Relaxed structures from a DFT study of N on O's site in Sc2O3 (Ia-3)

They can include metastable forms and reference structures, such as a clean host or a free molecule. Learned potentials proposed many of the starting structures, and made any amorphous part.

A periodic cell (NO95Sc64, charge +2, net moment 1 μB), relaxed in HSE06:
160
Lattice="0 9.8249 9.8249 -9.8249 -9.8249 0 0 -9.8249 9.8249" pbc="T T T"
O -1.51 -1.174 1.063
O -3.847 -3.397 1.162
O -6.063 -5.982 1.513
Sc -7.358 -7.365 2.448
Sc -4.567 -4.886 2.45
Sc -2.465 -2.448 2.457
Sc -0.351 -0.008 2.451
O -8.65 -8.762 3.377
O -6.079 -3.845 3.393
O -3.748 -1.068 3.394
O -5.96 -8.319 3.734
O -1.071 -1.519 3.749
O -3.85 -6.423 3.754
O -8.31 -6.077 3.833
O -1.519 1.165 3.833
O -3.402 -3.744 3.85
Sc -0.002 2.455 4.541
Sc -4.914 -2.457 4.562
Sc -7.367 -9.477 4.887
Sc -7.371 -4.563 4.9
Sc -2.457 -0.351 4.9
Sc -2.466 -5.237 4.958
Sc -4.908 -7.383 5.265
Sc -0.003 -2.443 5.28
O -8.303 -10.988 5.977
O -3.381 -8.654 5.98
O -6.415 -6.082 5.959
O -1.512 -3.74 5.994
O -3.412 1.167 5.963
O -8.757 -8.303 6.067
O -1.066 -6.425 6.107
O -5.984 -3.398 6.078
O -3.845 -1.518 6.076
O -1.075 3.385 6.067
O -8.658 -13.661 6.439
O -6.07 -8.761 6.411
O -3.746 -5.986 6.432
O -8.662 -3.848 6.427
O -1.169 -1.064 6.432
Sc -9.454 -9.858 7.341
Sc -7.324 -7.382 7.32
Sc -5.242 -4.911 7.335
Sc -4.594 -0.008 7.331
Sc -2.505 2.463 7.327
Sc -0.378 4.945 7.334
Sc -7.358 -12.283 7.375
Sc -4.555 -9.829 7.372
Sc -2.452 -7.367 7.39
Sc -0.342 -4.91 7.393
Sc -2.455 -2.473 7.352
Sc -7.378 -2.446 7.355
O -8.655 -15.807 8.319
O -6.075 -10.887 8.309
O -1.172 -8.754 8.319
O -8.633 -5.946 8.317
O -3.748 -3.844 8.305
O -6.085 -1.078 8.304
O -1.202 1.023 8.354
O -5.964 -6.418 8.633
O -3.875 1.496 8.63
O -8.749 -11.334 8.661
O -8.283 -8.662 8.693
O -3.857 -8.311 8.664
O -1.077 -3.376 8.669
O -8.753 -1.536 8.671
O -3.419 -1.188 8.75
O -1.545 3.75 8.695
O -1.074 6.423 8.66
O -6.428 -13.567 8.757
O -3.395 -10.991 8.752
O -1.516 -6.07 8.78
O -6.423 -3.741 8.753
Sc -9.821 -7.361 9.178
Sc -4.911 -12.279 9.47
Sc -0.001 -7.369 9.488
Sc -4.92 -2.464 9.469
Sc -7.3 -5.205 9.734
Sc -2.554 0.269 9.728
Sc -7.366 -15.085 9.829
Sc -7.359 -10.172 9.822
Sc -2.461 -9.475 9.829
Sc -2.461 -4.553 9.828
Sc -7.367 -0.361 9.829
Sc -2.46 5.267 9.82
Sc -9.815 -12.259 10.178
Sc -4.933 -7.38 10.173
Sc -4.898 2.469 10.171
Sc -0.009 7.346 10.183
O -8.317 -13.563 10.887
O -6.463 -8.654 10.921
O -3.453 -6.069 10.889
O -8.353 -3.899 10.926
O -1.467 -1.008 10.921
O -6.374 1.157 10.888
O -3.365 3.747 10.912
O -8.748 -16.251 10.995
O -5.977 -11.336 10.987
O -1.079 -8.31 10.996
O -3.847 -3.38 10.989
O -5.979 -1.531 10.989
N -9.311 -6.911 11.168
O -0.497 2.005 11.165
O -3.765 -8.754 11.338
O -6.203 -5.989 11.325
O -1.172 -3.789 11.341
O -8.654 -1.122 11.343
O -3.621 1.085 11.321
O -8.639 -10.892 11.356
O -1.181 5.978 11.361
Sc -9.477 -14.729 12.276
Sc -7.357 -12.29 12.279
Sc -5.262 -9.845 12.28
Sc -2.47 -7.372 12.273
Sc -4.584 -4.909 12.278
Sc -7.355 -2.472 12.281
Sc -2.47 -2.442 12.279
Sc -5.242 -0.002 12.277
Sc -7.32 -7.419 12.393
Sc -9.534 -4.847 12.406
Sc -0.277 -0.078 12.398
Sc -2.512 2.53 12.378
O -1.178 -5.975 13.202
O -6.084 -3.851 13.228
O -3.738 -1.058 13.223
O -8.632 -8.786 13.296
O -1.194 3.874 13.294
O -8.754 -13.217 13.571
O -5.975 -8.316 13.589
O -3.868 -6.417 13.562
O -3.398 -3.739 13.644
O -8.762 -3.381 13.59
O -1.056 -1.526 13.583
O -6.424 -1.171 13.645
O -1.503 1.165 13.624
O -6.427 -10.995 13.675
O -8.313 -6.07 13.68
Sc -9.823 -7.367 14.423
Sc -4.911 -2.455 14.386
Sc -2.46 -5.262 14.713
Sc -7.36 -9.5 14.783
Sc -7.362 -4.557 14.765
Sc -2.46 -0.346 14.752
Sc -9.821 -12.292 15.102
Sc -4.918 -7.353 15.096
O -8.314 -10.999 15.821
O -6.436 -6.077 15.817
O -1.524 -3.747 15.798
O -8.763 -8.313 15.934
O -5.977 -3.391 15.905
O -3.84 -1.513 15.897
O -3.752 -5.979 16.243
O -6.084 -8.751 16.261
O -1.166 -1.069 16.254
Sc -9.484 -9.827 17.218
Sc -7.374 -7.368 17.215
Sc -5.267 -4.906 17.202
Sc -2.464 -2.449 17.196
O -3.747 -3.844 18.133
O -5.971 -6.424 18.491
O -8.31 -8.666 18.606

A periodic cell (NO95Sc64, net moment 1 μB), relaxed in HSE06:
160
Lattice="0 9.8249 9.8249 -9.8249 -9.8249 0 0 -9.8249 9.8249" pbc="T T T"
O -1.516 -1.165 1.072
O -3.841 -3.397 1.168
O -6.077 -5.981 1.521
Sc -7.363 -7.364 2.466
Sc -4.561 -4.913 2.461
Sc -2.454 -2.458 2.455
Sc -0.35 0.002 2.46
O -8.657 -8.751 3.398
O -6.075 -3.809 3.37
O -3.746 -1.067 3.394
O -5.977 -8.33 3.736
O -3.823 -6.438 3.734
O -1.069 -1.517 3.748
O -3.397 -3.748 3.845
O -1.513 1.167 3.848
O -8.306 -6.069 3.853
Sc -9.816 -7.365 4.567
Sc -4.909 -2.449 4.55
Sc -7.366 -9.484 4.914
Sc -2.46 -5.27 4.91
Sc -7.376 -4.498 4.888
Sc -2.456 -0.351 4.911
Sc -4.881 -7.417 5.231
Sc -0.001 -2.461 5.265
N -6.465 -6.122 5.864
O -8.313 -10.998 5.98
O -3.367 -8.678 6
O -1.522 -3.749 5.982
O -3.397 1.166 5.98
O -8.749 -8.316 6.084
O -1.08 -6.429 6.079
O -5.977 -3.405 6.079
O -3.846 -1.516 6.077
O -1.067 3.396 6.079
O -8.662 -13.674 6.428
O -6.07 -8.805 6.423
O -3.77 -5.988 6.426
O -8.671 -3.814 6.433
O -1.168 -1.072 6.43
Sc -7.368 -12.286 7.369
Sc -9.473 -9.83 7.369
Sc -4.553 -9.839 7.371
Sc -7.355 -7.399 7.388
Sc -2.461 -7.373 7.375
Sc -5.245 -4.889 7.385
Sc -0.357 -4.914 7.369
Sc -2.454 -2.451 7.364
Sc -7.376 -2.45 7.373
Sc -4.561 0.003 7.367
Sc -2.456 2.458 7.368
Sc -0.343 4.911 7.367
O -8.662 -15.806 8.311
O -6.076 -10.904 8.313
O -1.166 -8.754 8.313
O -8.659 -5.99 8.315
O -3.754 -3.847 8.306
O -6.08 -1.064 8.309
O -1.168 1.067 8.304
O -5.972 -6.421 8.642
O -8.757 -11.349 8.656
O -3.845 -8.313 8.664
O -1.077 -3.395 8.658
O -8.757 -1.513 8.661
O -3.844 1.516 8.658
O -1.066 6.426 8.661
O -6.428 -13.576 8.757
O -3.391 -10.997 8.761
O -8.318 -8.673 8.769
O -1.519 -6.077 8.758
O -6.427 -3.741 8.758
O -3.397 -1.168 8.754
O -1.517 3.746 8.755
Sc -4.911 -12.286 9.475
Sc 0 -7.368 9.476
Sc -4.916 -2.448 9.475
Sc -0.001 2.455 9.47
Sc -7.369 -15.091 9.827
Sc -7.367 -10.182 9.824
Sc -2.456 -9.473 9.829
Sc -7.372 -5.265 9.82
Sc -2.454 -4.56 9.83
Sc -7.372 -0.349 9.827
Sc -2.457 0.353 9.822
Sc -2.455 5.264 9.825
Sc -4.909 -7.369 10.177
Sc -0.002 -2.455 10.175
Sc -4.913 2.456 10.178
Sc -0.001 7.369 10.179
O -8.311 -13.569 10.888
O -6.427 -8.657 10.889
O -3.394 -6.078 10.895
O -8.308 -3.748 10.89
O -1.519 -1.167 10.892
O -6.431 1.167 10.893
O -3.397 3.747 10.89
O -8.754 -16.254 10.996
O -5.979 -11.336 10.99
O -1.068 -8.308 10.994
O -8.756 -6.429 10.991
O -3.844 -3.395 10.988
O -5.985 -1.518 10.988
O -1.068 1.514 10.986
O -8.663 -10.888 11.333
O -3.746 -8.752 11.344
O -6.078 -5.981 11.332
O -1.168 -3.845 11.339
O -8.659 -1.069 11.344
O -3.746 1.067 11.338
O -1.165 5.982 11.343
Sc -9.475 -14.733 12.28
Sc -7.371 -12.267 12.27
Sc -5.266 -9.82 12.281
Sc -7.37 -7.367 12.278
Sc -2.452 -7.368 12.285
Sc -9.471 -4.914 12.281
Sc -4.559 -4.914 12.28
Sc -7.37 -2.46 12.281
Sc -2.458 -2.455 12.281
Sc -5.265 -0.007 12.274
Sc -0.355 0.002 12.279
Sc -2.45 2.458 12.273
O -8.661 -8.754 13.219
O -1.163 -5.981 13.222
O -6.078 -3.849 13.219
O -3.749 -1.071 13.221
O -1.161 3.845 13.221
O -8.777 -13.198 13.551
O -5.982 -8.303 13.57
O -3.842 -6.429 13.571
O -8.756 -3.398 13.571
O -1.074 -1.513 13.57
O -6.431 -10.981 13.668
O -8.307 -6.079 13.668
O -3.395 -3.749 13.665
O -6.431 -1.176 13.665
O -1.518 1.166 13.665
Sc -4.913 -2.46 14.384
Sc -0.003 2.456 14.384
Sc -7.369 -9.466 14.737
Sc -2.454 -5.265 14.738
Sc -7.369 -4.562 14.738
Sc -2.452 -0.36 14.738
Sc -4.912 -7.367 15.09
Sc -0.006 -2.448 15.093
O -8.305 -10.982 15.807
O -6.43 -6.078 15.808
O -1.519 -3.748 15.806
O -8.759 -8.302 15.904
O -5.982 -3.398 15.903
O -3.838 -1.528 15.902
O -6.079 -8.753 16.254
O -3.747 -5.981 16.253
O -1.163 -1.071 16.257
Sc -9.472 -9.82 17.194
Sc -7.37 -7.366 17.195
Sc -5.266 -4.914 17.195
Sc -2.454 -2.463 17.196
O -3.746 -3.847 18.135
O -5.983 -6.431 18.486
O -8.31 -8.657 18.582

A periodic cell (NO95Sc64, charge -1), relaxed in HSE06:
160
Lattice="0 9.8249 9.8249 -9.8249 -9.8249 0 0 -9.8249 9.8249" pbc="T T T"
O -1.516 -1.166 1.072
O -3.84 -3.396 1.169
O -6.077 -5.982 1.516
Sc -7.37 -7.364 2.465
Sc -4.561 -4.913 2.469
Sc -2.457 -2.458 2.46
Sc -0.354 0.002 2.458
O -8.662 -8.756 3.389
O -6.071 -3.829 3.381
O -3.744 -1.066 3.395
O -5.984 -8.326 3.728
O -3.83 -6.425 3.738
O -1.066 -1.517 3.748
O -8.343 -6.075 3.806
O -3.391 -3.744 3.849
O -1.518 1.166 3.842
Sc -9.817 -7.366 4.558
Sc -4.92 -2.454 4.558
Sc -7.366 -9.472 4.916
Sc -2.455 -5.271 4.917
Sc -7.342 -4.59 4.939
Sc -2.452 -0.354 4.916
Sc -9.823 -12.28 5.271
Sc -4.949 -7.342 5.266
O -8.304 -10.999 5.983
O -3.375 -8.675 6.004
N -6.422 -6.083 5.969
O -1.51 -3.747 5.981
O -3.395 1.168 5.98
O -8.773 -8.328 6.071
O -1.052 -6.431 6.077
O -5.987 -3.34 6.076
O -3.835 -1.51 6.076
O -1.069 3.398 6.077
O -8.656 -13.671 6.43
O -6.077 -8.806 6.424
O -3.701 -5.976 6.44
O -8.675 -3.826 6.437
O -1.162 -1.069 6.429
Sc -7.338 -7.332 7.321
Sc -5.29 -4.947 7.325
Sc -7.366 -12.279 7.371
Sc -9.465 -9.818 7.371
Sc -4.556 -9.822 7.364
Sc -2.458 -7.373 7.362
Sc -0.352 -4.914 7.368
Sc -7.369 -2.462 7.364
Sc -2.46 -2.461 7.37
Sc -4.557 -0.002 7.369
Sc -2.453 2.459 7.37
Sc -0.347 4.912 7.371
O -8.656 -15.808 8.302
O -6.075 -10.903 8.316
O -1.161 -8.761 8.315
O -8.671 -5.977 8.327
O -3.737 -3.831 8.313
O -6.078 -1.065 8.309
O -1.173 1.069 8.304
O -8.752 -11.354 8.659
O -3.841 -8.309 8.666
O -5.984 -6.434 8.693
O -1.064 -3.396 8.657
O -8.761 -1.511 8.663
O -3.846 1.52 8.658
O -1.071 6.429 8.663
O -6.427 -13.576 8.756
O -3.392 -10.995 8.76
O -8.329 -8.675 8.773
O -1.51 -6.078 8.759
O -6.438 -3.746 8.755
O -3.396 -1.16 8.754
O -1.524 3.747 8.754
Sc -4.913 -12.28 9.476
Sc -9.813 -7.374 9.468
Sc 0.001 -7.369 9.47
Sc -4.916 -2.469 9.459
Sc -7.37 -15.094 9.827
Sc -7.374 -10.176 9.822
Sc -2.457 -9.471 9.825
Sc -7.366 -5.27 9.816
Sc -2.462 -4.557 9.816
Sc -7.367 -0.355 9.823
Sc -2.457 0.357 9.823
Sc -2.456 5.264 9.826
Sc -4.916 -7.367 10.181
Sc 0 -2.457 10.178
Sc -4.914 2.456 10.18
Sc 0.001 7.368 10.18
O -8.309 -13.573 10.888
O -6.429 -8.661 10.9
O -3.396 -6.077 10.896
O -8.311 -3.748 10.897
O -1.521 -1.164 10.891
O -6.43 1.165 10.885
O -3.397 3.747 10.892
O -8.754 -16.255 10.977
O -5.981 -11.342 10.994
O -1.069 -8.307 10.992
O -8.755 -6.433 10.998
O -3.851 -3.395 10.992
O -5.986 -1.522 10.987
O -1.07 1.516 10.99
O -8.664 -10.893 11.34
O -3.745 -8.759 11.346
O -1.174 -3.838 11.336
O -8.66 -1.07 11.344
O -3.748 1.069 11.34
O -1.165 5.98 11.345
O -6.078 -5.983 11.358
Sc -9.475 -14.734 12.281
Sc -7.375 -12.287 12.29
Sc -5.267 -9.827 12.28
Sc -7.367 -7.369 12.281
Sc -2.457 -7.368 12.282
Sc -9.468 -4.915 12.281
Sc -4.559 -4.913 12.281
Sc -7.368 -2.458 12.279
Sc -2.459 -2.455 12.279
Sc -5.27 -0.001 12.279
Sc -0.357 0 12.279
Sc -2.458 2.458 12.283
O -8.66 -8.758 13.221
O -1.18 -5.977 13.217
O -6.078 -3.845 13.222
O -3.751 -1.069 13.221
O -1.158 3.84 13.218
O -8.778 -13.207 13.554
O -5.981 -8.307 13.575
O -3.847 -6.43 13.574
O -8.755 -3.398 13.574
O -1.077 -1.512 13.57
O -6.432 -10.983 13.666
O -8.305 -6.079 13.672
O -3.397 -3.747 13.667
O -6.433 -1.174 13.666
O -1.517 1.167 13.668
Sc -9.824 -7.37 14.382
Sc -4.914 -2.455 14.383
Sc -7.37 -9.472 14.738
Sc -2.455 -5.265 14.738
Sc -7.369 -4.559 14.739
Sc -2.46 -0.351 14.743
Sc -9.821 -12.286 15.085
Sc -4.912 -7.369 15.092
O -8.313 -10.983 15.804
O -6.429 -6.079 15.807
O -1.524 -3.747 15.806
O -8.753 -8.307 15.903
O -5.979 -3.399 15.903
O -3.842 -1.527 15.903
O -6.077 -8.756 16.254
O -3.749 -5.981 16.254
O -1.166 -1.071 16.256
Sc -9.472 -9.828 17.194
Sc -7.369 -7.37 17.194
Sc -5.266 -4.913 17.195
Sc -2.455 -2.458 17.194
O -3.747 -3.846 18.135
O -5.98 -6.431 18.483
O -8.305 -8.659 18.577

A periodic cell (NO95Sc64, charge +2, net moment 1 μB), relaxed in DD-r2SCAN (23.5% exact exchange):
160
Lattice="0 9.7988 9.7988 -9.7988 -9.7988 0 0 -9.7988 9.7988" pbc="T T T"
O -1.507 -1.172 1.061
O -3.837 -3.388 1.162
O -6.047 -5.966 1.512
Sc -7.339 -7.346 2.444
Sc -4.556 -4.875 2.446
Sc -0.348 -0.009 2.447
Sc -2.459 -2.442 2.452
O -8.627 -8.739 3.37
O -6.063 -3.836 3.386
O -3.738 -1.065 3.387
O -5.944 -8.296 3.726
O -3.839 -6.407 3.745
O -1.068 -1.517 3.74
O -8.288 -6.062 3.825
O -3.391 -3.734 3.843
O -1.516 1.161 3.825
Sc -0.002 2.449 4.533
Sc -4.901 -2.451 4.554
Sc -7.347 -9.454 4.876
Sc -2.461 -5.223 4.946
Sc -7.352 -4.553 4.889
Sc -2.451 -0.348 4.889
Sc -4.895 -7.363 5.251
Sc -0.003 -2.437 5.266
O -6.399 -6.066 5.945
O -3.403 1.163 5.948
O -8.281 -10.959 5.962
O -3.372 -8.631 5.966
O -1.508 -3.73 5.979
O -8.735 -8.28 6.054
O -1.063 -6.408 6.093
O -5.968 -3.388 6.064
O -3.835 -1.515 6.062
O -1.071 3.375 6.055
O -8.635 -13.625 6.425
O -6.054 -8.738 6.396
O -3.736 -5.97 6.418
O -8.639 -3.84 6.412
O -1.167 -1.061 6.417
Sc -9.431 -9.832 7.323
Sc -7.305 -7.361 7.304
Sc -5.227 -4.898 7.318
Sc -2.449 -2.466 7.335
Sc -7.358 -2.441 7.338
Sc -4.583 -0.009 7.315
Sc -2.499 2.456 7.309
Sc -0.375 4.931 7.317
Sc -7.339 -12.25 7.358
Sc -4.545 -9.802 7.354
Sc -2.447 -7.347 7.372
Sc -0.34 -4.897 7.375
O -8.632 -15.764 8.298
O -6.06 -10.857 8.289
O -1.169 -8.732 8.298
O -8.612 -5.932 8.3
O -3.738 -3.834 8.284
O -6.069 -1.075 8.284
O -1.2 1.02 8.328
O -8.727 -11.304 8.639
O -3.848 -8.288 8.642
O -5.949 -6.402 8.613
O -1.074 -3.366 8.648
O -3.864 1.493 8.61
O -1.07 6.406 8.638
O -6.411 -13.531 8.736
O -3.385 -10.963 8.731
O -8.263 -8.638 8.675
O -6.407 -3.73 8.732
O -8.73 -1.533 8.65
O -3.409 -1.185 8.729
O -1.543 3.738 8.676
O -1.513 -6.055 8.759
Sc -0.002 2.454 9.157
Sc -4.898 -12.246 9.448
Sc -4.907 -2.457 9.448
Sc -0.001 -7.349 9.467
Sc -7.281 -5.19 9.712
Sc -2.544 0.269 9.707
Sc -7.347 -15.043 9.805
Sc -7.341 -10.143 9.798
Sc -2.455 -9.453 9.805
Sc -2.455 -4.543 9.805
Sc -7.347 -0.358 9.805
Sc -2.455 5.252 9.796
Sc -4.921 -7.361 10.147
Sc -4.885 2.462 10.144
Sc -9.789 -12.227 10.151
Sc -0.009 7.326 10.156
O -8.294 -13.526 10.859
O -6.449 -8.629 10.894
O -3.443 -6.054 10.861
O -8.331 -3.889 10.899
O -1.465 -1.009 10.892
O -6.358 1.155 10.86
O -3.355 3.736 10.883
O -8.726 -16.208 10.968
O -5.961 -11.306 10.96
O -1.076 -8.288 10.969
O -3.838 -3.371 10.962
O -5.962 -1.527 10.962
N -9.294 -6.908 11.148
O -0.508 1.976 11.137
O -8.616 -10.862 11.328
O -3.755 -8.732 11.31
O -6.187 -5.973 11.299
O -1.169 -3.781 11.313
O -8.631 -1.118 11.315
O -3.612 1.08 11.295
O -1.179 5.96 11.333
Sc -9.454 -14.69 12.245
Sc -7.338 -12.258 12.249
Sc -5.247 -9.819 12.25
Sc -2.464 -7.353 12.243
Sc -4.574 -4.896 12.246
Sc -2.462 -2.434 12.248
Sc -5.226 -0.001 12.245
Sc -7.335 -2.465 12.25
Sc -2.5 2.52 12.342
Sc -7.3 -7.399 12.364
Sc -9.511 -4.832 12.376
Sc -0.275 -0.07 12.361
O -1.176 -5.96 13.169
O -6.068 -3.842 13.194
O -3.727 -1.054 13.189
O -8.607 -8.763 13.263
O -1.19 3.863 13.259
O -8.732 -13.182 13.536
O -3.859 -6.401 13.528
O -1.053 -1.521 13.547
O -6.411 -10.967 13.642
O -5.957 -8.295 13.556
O -8.29 -6.052 13.644
O -3.389 -3.729 13.61
O -8.739 -3.371 13.556
O -6.407 -1.168 13.611
O -1.5 1.163 13.593
Sc -9.796 -7.348 14.389
Sc -4.897 -2.448 14.351
Sc -7.34 -9.478 14.747
Sc -2.455 -5.245 14.676
Sc -7.341 -4.546 14.728
Sc -2.452 -0.343 14.714
Sc -9.796 -12.258 15.06
Sc -4.905 -7.334 15.056
O -8.292 -10.97 15.78
O -6.42 -6.062 15.775
O -1.521 -3.737 15.757
O -8.74 -8.291 15.894
O -5.96 -3.381 15.865
O -3.831 -1.509 15.857
O -6.068 -8.728 16.222
O -3.742 -5.962 16.202
O -1.163 -1.066 16.213
Sc -9.46 -9.801 17.175
Sc -7.354 -7.349 17.172
Sc -5.251 -4.893 17.158
Sc -2.458 -2.443 17.152
O -3.736 -3.834 18.086
O -5.954 -6.407 18.444
O -8.288 -8.643 18.559

A periodic cell (NO95Sc64, net moment 1 μB), relaxed in DD-r2SCAN (23.5% exact exchange):
160
Lattice="0 9.7988 9.7988 -9.7988 -9.7988 0 0 -9.7988 9.7988" pbc="T T T"
O -1.512 -1.162 1.07
O -3.832 -3.388 1.166
O -6.061 -5.964 1.517
Sc -2.448 -2.451 2.45
Sc -7.343 -7.343 2.46
Sc -4.551 -4.9 2.455
Sc -0.347 0.003 2.455
O -8.634 -8.727 3.39
O -6.06 -3.799 3.361
O -3.736 -1.063 3.385
O -5.961 -8.307 3.727
O -3.813 -6.422 3.725
O -1.066 -1.513 3.739
O -8.284 -6.051 3.843
O -3.388 -3.738 3.837
O -1.509 1.165 3.839
Sc -4.897 -2.442 4.541
Sc -9.79 -7.344 4.557
Sc -7.346 -9.46 4.902
Sc -2.454 -5.254 4.898
Sc -7.359 -4.484 4.873
Sc -2.449 -0.347 4.899
Sc -4.865 -7.399 5.217
Sc -0.001 -2.454 5.249
N -6.449 -6.105 5.85
O -8.291 -10.969 5.964
O -3.358 -8.655 5.984
O -1.518 -3.739 5.966
O -3.388 1.164 5.964
O -8.726 -8.292 6.069
O -1.075 -6.413 6.064
O -5.961 -3.393 6.063
O -3.836 -1.512 6.062
O -1.064 3.387 6.064
O -8.639 -13.638 6.412
O -6.054 -8.782 6.407
O -3.758 -5.973 6.41
O -8.648 -3.804 6.416
O -1.166 -1.068 6.414
Sc -7.349 -12.252 7.35
Sc -0.354 -4.901 7.35
Sc -2.449 -2.445 7.345
Sc -4.551 0.003 7.348
Sc -2.45 2.451 7.349
Sc -0.341 4.898 7.348
Sc -9.451 -9.804 7.35
Sc -4.542 -9.813 7.352
Sc -7.337 -7.382 7.371
Sc -2.454 -7.352 7.356
Sc -5.231 -4.877 7.363
Sc -7.356 -2.443 7.353
O -8.638 -15.763 8.289
O -6.06 -10.874 8.291
O -1.163 -8.732 8.292
O -8.635 -5.974 8.293
O -3.744 -3.837 8.283
O -6.064 -1.06 8.287
O -1.165 1.064 8.282
O -8.734 -11.319 8.633
O -3.836 -8.291 8.641
O -5.956 -6.405 8.619
O -1.073 -3.386 8.635
O -8.735 -1.509 8.638
O -3.835 1.513 8.635
O -1.062 6.409 8.638
O -6.412 -13.539 8.735
O -3.382 -10.968 8.739
O -8.296 -8.65 8.747
O -1.515 -6.061 8.737
O -6.411 -3.731 8.735
O -3.388 -1.165 8.732
O -1.513 3.736 8.733
Sc -0.002 2.449 9.448
Sc -4.898 -12.253 9.452
Sc 0 -7.348 9.453
Sc -4.903 -2.442 9.452
Sc -7.35 -15.049 9.802
Sc -7.348 -10.153 9.798
Sc -2.449 -9.45 9.803
Sc -7.353 -5.249 9.794
Sc -2.448 -4.55 9.804
Sc -7.352 -0.346 9.802
Sc -2.451 0.35 9.796
Sc -2.448 5.248 9.799
Sc -4.896 -7.349 10.149
Sc -0.003 -2.449 10.146
Sc -4.9 2.45 10.15
Sc -0.001 7.35 10.151
O -8.289 -13.532 10.858
O -6.41 -8.633 10.86
O -3.384 -6.062 10.865
O -8.286 -3.737 10.861
O -1.516 -1.164 10.863
O -6.414 1.165 10.865
O -3.388 3.737 10.861
O -8.732 -16.211 10.968
O -5.962 -11.306 10.962
O -1.064 -8.285 10.966
O -8.734 -6.413 10.962
O -3.835 -3.385 10.959
O -5.968 -1.515 10.959
O -1.065 1.511 10.958
O -8.64 -10.858 11.304
O -3.735 -8.729 11.315
O -6.062 -5.964 11.303
O -1.166 -3.835 11.31
O -8.636 -1.065 11.315
O -3.736 1.063 11.309
O -1.162 5.965 11.314
Sc -9.452 -14.694 12.247
Sc -7.352 -12.234 12.237
Sc -5.25 -9.793 12.249
Sc -7.35 -7.348 12.246
Sc -9.448 -4.9 12.248
Sc -4.55 -4.901 12.248
Sc -7.35 -2.453 12.249
Sc -2.452 -2.449 12.248
Sc -5.25 -0.007 12.242
Sc -0.353 0.002 12.247
Sc -2.444 2.451 12.241
Sc -2.446 -7.348 12.253
O -8.638 -8.731 13.184
O -1.16 -5.964 13.187
O -6.063 -3.839 13.184
O -3.739 -1.067 13.186
O -1.159 3.836 13.186
O -8.755 -13.16 13.515
O -5.966 -8.28 13.534
O -3.833 -6.412 13.535
O -8.734 -3.388 13.535
O -1.071 -1.509 13.534
O -6.415 -10.952 13.633
O -8.284 -6.063 13.633
O -3.386 -3.738 13.63
O -6.414 -1.173 13.63
O -1.515 1.163 13.63
Sc -4.9 -2.453 14.348
Sc -0.003 2.45 14.348
Sc -7.35 -9.442 14.698
Sc -2.448 -5.249 14.699
Sc -7.35 -4.551 14.699
Sc -2.445 -0.357 14.699
Sc -4.9 -7.347 15.049
Sc -0.007 -2.441 15.052
O -8.284 -10.953 15.765
O -6.413 -6.062 15.766
O -1.516 -3.738 15.764
O -8.736 -8.28 15.863
O -5.966 -3.388 15.861
O -3.829 -1.524 15.861
O -6.063 -8.73 16.211
O -3.737 -5.964 16.211
O -1.161 -1.067 16.215
Sc -9.45 -9.794 17.149
Sc -7.35 -7.347 17.15
Sc -5.25 -4.9 17.15
Sc -2.447 -2.456 17.151
O -3.736 -3.837 18.087
O -5.966 -6.414 18.437
O -8.287 -8.633 18.533
